Relaxed surfaces of YPd (Pnma)

Miller indices refer to the conventional cell with roughly a = 7.1 Å, b = 4.6 Å, c = 5.5 Å. A slab's termination, or an adsorbate's site, needn't be the most stable one. Unless it was free, the lattice is the bulk crystal's, which may come from another functional.

A (210) slab (16 Pd and 16 Y atoms), relaxed in r2SCAN:
32
Lattice="5.5326 0 0 0 11.553 0 0 0 24.6016" pbc="T T F"
Y 3.632 2.165 7.854
Pd 4.7 4.968 7.859
Y 4.667 7.942 7.854
Pd 3.599 10.745 7.859
Y 1.984 5.537 8.488
Y 0.783 11.314 8.488
Pd 0.921 2.757 8.607
Pd 1.846 8.533 8.607
Pd 4.703 1.35 10.397
Pd 3.596 7.126 10.397
Y 4.759 4.351 10.596
Y 3.54 10.127 10.596
Y 1.996 1.973 11.209
Y 0.77 7.75 11.209
Pd 1.954 4.982 11.356
Pd 0.812 10.759 11.356
Pd 3.578 3.51 13.246
Pd 4.721 9.286 13.246
Y 4.762 0.742 13.392
Y 3.537 6.519 13.392
Y 0.774 4.141 14.006
Y 1.993 9.918 14.006
Pd 1.937 1.366 14.205
Pd 0.829 7.143 14.205
Pd 4.612 5.735 15.994
Pd 3.687 11.512 15.994
Y 3.549 2.955 16.114
Y 4.75 8.731 16.114
Y 0.866 0.551 16.747
Pd 0.833 3.524 16.742
Y 1.9 6.327 16.747
Pd 1.934 9.301 16.742

A (001) slab (12 Pd and 12 Y atoms), relaxed in r2SCAN:
24
Lattice="4.5939 0 0 0 7.0039 0 0 0 30.3128" pbc="T T F"
Y 1.148 5.77 7.757
Pd 3.445 3.912 7.888
Pd 3.445 0.325 8.756
Y 1.148 2.253 8.834
Y 3.445 4.839 10.444
Pd 1.148 6.775 10.447
Pd 1.148 3.213 11.542
Y 3.445 1.307 11.573
Pd 3.445 3.785 13.245
Y 1.148 5.712 13.194
Pd 3.445 0.275 14.305
Y 1.148 2.207 14.348
Y 3.445 4.797 15.965
Pd 1.148 6.729 16.007
Y 3.445 1.292 17.119
Pd 1.148 3.219 17.068
Y 1.148 5.697 18.74
Pd 3.445 3.791 18.771
Pd 3.445 0.229 19.866
Y 1.148 2.165 19.869
Y 3.445 4.751 21.479
Pd 1.148 6.679 21.557
Pd 1.148 3.092 22.424
Y 3.445 1.234 22.556

A (101) slab (12 Pd and 12 Y atoms), relaxed in r2SCAN:
24
Lattice="4.5939 0 0 0 8.9255 0 0 0 27.9675" pbc="T T F"
Y 1.148 6.36 7.877
Pd 3.445 4.87 8.794
Y 1.148 2.88 8.877
Pd 1.148 8.803 9.299
Pd 3.445 1.469 10.069
Y 3.445 7.389 10.398
Pd 1.148 5.372 10.489
Y 3.445 3.862 11.617
Y 1.148 0.904 11.977
Y 1.148 6.338 13.22
Pd 3.445 8.267 13.17
Pd 1.148 3.375 13.497
Pd 3.445 4.846 14.471
Y 3.445 1.884 14.747
Pd 1.148 8.881 14.798
Y 3.445 7.318 15.99
Y 1.148 4.36 16.351
Pd 3.445 2.85 17.479
Y 1.148 0.833 17.569
Pd 1.148 6.753 17.899
Pd 3.445 8.345 18.668
Y 3.445 5.342 19.091
Pd 1.148 3.352 19.173
Y 3.445 1.861 20.091

A (102) slab (20 Pd and 20 Y atoms), relaxed in r2SCAN:
40
Lattice="4.5939 0 0 0 15.0609 0 0 0 26.9502" pbc="T T F"
Pd 1.148 13.144 7.93
Y 1.148 4.614 8.147
Pd 1.148 9.662 8.155
Y 1.148 1.018 8.264
Y 3.445 11.524 8.454
Pd 3.445 2.927 8.689
Y 3.445 7.834 8.68
Pd 3.445 14.434 9.047
Pd 1.148 6.7 10.071
Pd 1.148 3.015 10.47
Y 1.148 13.357 10.687
Y 3.445 4.947 10.898
Y 1.148 9.679 10.885
Y 3.445 1.266 11.155
Pd 3.445 11.541 11.356
Pd 3.445 7.87 11.557
Pd 1.148 0.253 12.806
Pd 1.148 11.647 13.143
Y 1.148 6.828 13.155
Y 1.148 3.154 13.376
Y 3.445 13.522 13.574
Pd 3.445 5.029 13.807
Y 3.445 9.848 13.795
Pd 3.445 1.362 14.144
Pd 1.148 8.806 15.394
Pd 1.148 5.135 15.594
Y 1.148 0.349 15.795
Y 3.445 6.997 16.065
Y 1.148 11.73 16.053
Y 3.445 3.319 16.264
Pd 3.445 13.661 16.48
Pd 3.445 9.977 16.879
Pd 1.148 2.242 17.903
Y 1.148 8.842 18.27
Pd 1.148 13.749 18.261
Y 1.148 5.152 18.496
Y 3.445 0.597 18.686
Pd 3.445 7.014 18.795
Y 3.445 12.062 18.803
Pd 3.445 3.532 19.02
